Relaxed structures from a DFT study of gaseous ZrF(NMe2); name: (dimethylamido)fluorozirconium

They can include metastable forms and fragments. An ion may have rearranged or come apart. Learned potentials proposed many of the starting structures.

The neutral form of ZrF(NMe2) (2 C, 1 F, 6 H, 1 N and 1 Zr atoms, triplet), relaxed in ωB97X-D3(BJ):
11
pbc="F F F"
Zr -0.021 0.386 2.169
F 0.587 1.901 3.203
C 0.453 0.772 -1.008
N 0.018 0.072 0.178
C -0.564 -1.231 -0.096
H -0.382 0.949 -1.7
H 0.878 1.741 -0.735
H 1.221 0.204 -1.551
H -1.459 -1.161 -0.729
H -0.883 -1.72 0.844
H 0.151 -1.912 -0.575

The cation of ZrF(NMe2) (2 C, 1 F, 6 H, 1 N and 1 Zr atoms, charge +1, doublet), relaxed in ωB97X-D3(BJ):
11
pbc="F F F"
Zr 0.129 0.658 2.057
F 0.967 2.318 2.057
C 0.392 0.61 -1.104
N 0.028 0.111 0.218
C -0.609 -1.207 0.246
H -0.5 0.69 -1.732
H 0.849 1.594 -1.007
H 1.103 -0.071 -1.578
H -1.553 -1.209 -0.304
H -0.86 -1.509 1.288
H 0.055 -1.983 -0.142

The anion of ZrF(NMe2) (2 C, 1 F, 6 H, 1 N and 1 Zr atoms, charge -1, doublet), relaxed in ωB97X-D3(BJ):
11
pbc="F F F"
Zr 1.841 0.693 -1.114
F 2.243 2.138 -2.385
C -1.196 0.53 -0.03
N 0.157 0.055 -0.089
C 0.368 -1.108 0.742
H -1.312 1.411 -0.669
H -1.92 -0.231 -0.372
H -1.492 0.819 0.995
H -0.267 -1.959 0.439
H 0.166 -0.902 1.808
H 1.412 -1.446 0.673
